Relaxed crystal structures

KTbPdO3 (C2/m), relaxed in r2SCAN:
{"group": "C2/m", "cell": {"a": 12.938, "b": 3.889, "c": 7.314, "beta": 104.31}, "sites": [["K", "4i", 0.1436, 0, 0.063], ["Tb", "4i", 0.1499, 0, 0.5755], ["Pd", "4i", 0.4926, 0, 0.7235], ["O", "4i", 0.0065, 0, 0.3138], ["O", "4i", 0.3282, 0, 0.6306], ["O", "4i", 0.3466, 0, 0.2305]]}

K2PdO2 (Immm), relaxed in r2SCAN:
{"group": "Immm", "cell": {"a": 3.131, "b": 6.045, "c": 8.492}, "sites": [["K", "4i", 0, 0, 0.3244], ["Pd", "2b", 0, 0.5, 0.5], ["O", "4g", 0, 0.2211, 0]]}

Na2Pd3O4 (Immm), relaxed in r2SCAN:
{"group": "Immm", "cell": {"a": 3.055, "b": 5.465, "c": 13.127}, "sites": [["Na", "4i", 0, 0, 0.2016], ["Pd", "2b", 0, 0.5, 0.5], ["Pd", "4j", 0.5, 0, 0.3931], ["O", "8l", 0, 0.2465, 0.384]]}

BaTb2PdO5 (P4/mbm), relaxed in r2SCAN:
{"group": "P4/mbm", "cell": {"a": 6.549, "c": 5.865}, "sites": [["Ba", "2a", 0, 0, 0], ["Tb", "4h", 0.1735, 0.6735, 0.5], ["Pd", "2d", 0, 0.5, 0], ["O", "2b", 0, 0, 0.5], ["O", "8k", 0.359, 0.859, 0.2575]]}

Ba2CaPd3O6 (Fmmm), relaxed in r2SCAN:
{"group": "Fmmm", "cell": {"a": 8.767, "b": 11.477, "c": 15.023}, "sites": [["Ba", "8f", 0.25, 0.25, 0.25], ["Ba", "8h", 0, 0.2319, 0], ["Ca", "8i", 0, 0, 0.3291], ["Pd", "8g", 0.3256, 0, 0], ["Pd", "16n", 0.1584, 0, 0.1517], ["O", "16m", 0, 0.1174, 0.1948], ["O", "32p", 0.1875, 0.117, 0.3986]]}

Li2PdO2 (Immm), relaxed in r2SCAN:
{"group": "Immm", "cell": {"a": 2.993, "b": 3.752, "c": 9.207}, "sites": [["Li", "4i", 0, 0, 0.2988], ["Pd", "2a", 0, 0, 0], ["O", "4j", 0.5, 0, 0.1507]]}

KPrPdO3 (C2/m), relaxed in r2SCAN:
{"group": "C2/m", "cell": {"a": 13.338, "b": 3.964, "c": 7.431, "beta": 105.31}, "sites": [["K", "4i", 0.1425, 0, 0.0651], ["Pr", "4i", 0.1496, 0, 0.5806], ["Pd", "4i", 0.4939, 0, 0.7279], ["O", "4i", 0.0063, 0, 0.3033], ["O", "4i", 0.3331, 0, 0.6358], ["O", "4i", 0.3482, 0, 0.2161]]}

NaNdPdO3 (C2/m), relaxed in r2SCAN:
{"group": "C2/m", "cell": {"a": 13.064, "b": 3.921, "c": 6.729, "beta": 106.19}, "sites": [["Na", "4i", 0.1498, 0, 0.074], ["Nd", "4i", 0.15, 0, 0.5898], ["Pd", "4i", 0.4974, 0, 0.7604], ["O", "4i", 0.0051, 0, 0.279], ["O", "4i", 0.3335, 0, 0.6509], ["O", "4i", 0.3405, 0, 0.1852]]}

Rb2Pd3PtO6 (R-3m), relaxed in r2SCAN:
{"group": "R-3m", "cell": {"a": 6.205, "c": 19.208}, "sites": [["Rb", "6c", 0, 0, 0.3291], ["Pd", "9d", 0.5, 0, 0.5], ["Pt", "3b", 0, 0, 0.5], ["O", "18h", 0.1659, 0.8341, 0.2175]]}

Sr2CaPd3O6 (Fmmm), relaxed in r2SCAN:
{"group": "Fmmm", "cell": {"a": 8.761, "b": 11.045, "c": 14.542}, "sites": [["Sr", "8f", 0.25, 0.25, 0.25], ["Sr", "8h", 0, 0.2395, 0], ["Ca", "8i", 0, 0, 0.3251], ["Pd", "8g", 0.3318, 0, 0], ["Pd", "16n", 0.159, 0, 0.15], ["O", "16m", 0, 0.1247, 0.1892], ["O", "32p", 0.1831, 0.1225, 0.3961]]}

BaSrCaPd3O6 (Fmmm), no spin, relaxed in r2SCAN:
{"group": "Fmmm", "cell": {"a": 8.696, "b": 11.196, "c": 14.782}, "sites": [["Sr", "8f", 0.25, 0.25, 0.25], ["Ba", "8h", 0, 0.2264, 0], ["Ca", "8i", 0, 0, 0.3304], ["Pd", "8g", 0.3218, 0, 0], ["Pd", "16n", 0.1577, 0, 0.1549], ["O", "16m", 0, 0.1229, 0.1984], ["O", "32p", 0.1907, 0.1205, 0.3968]]}
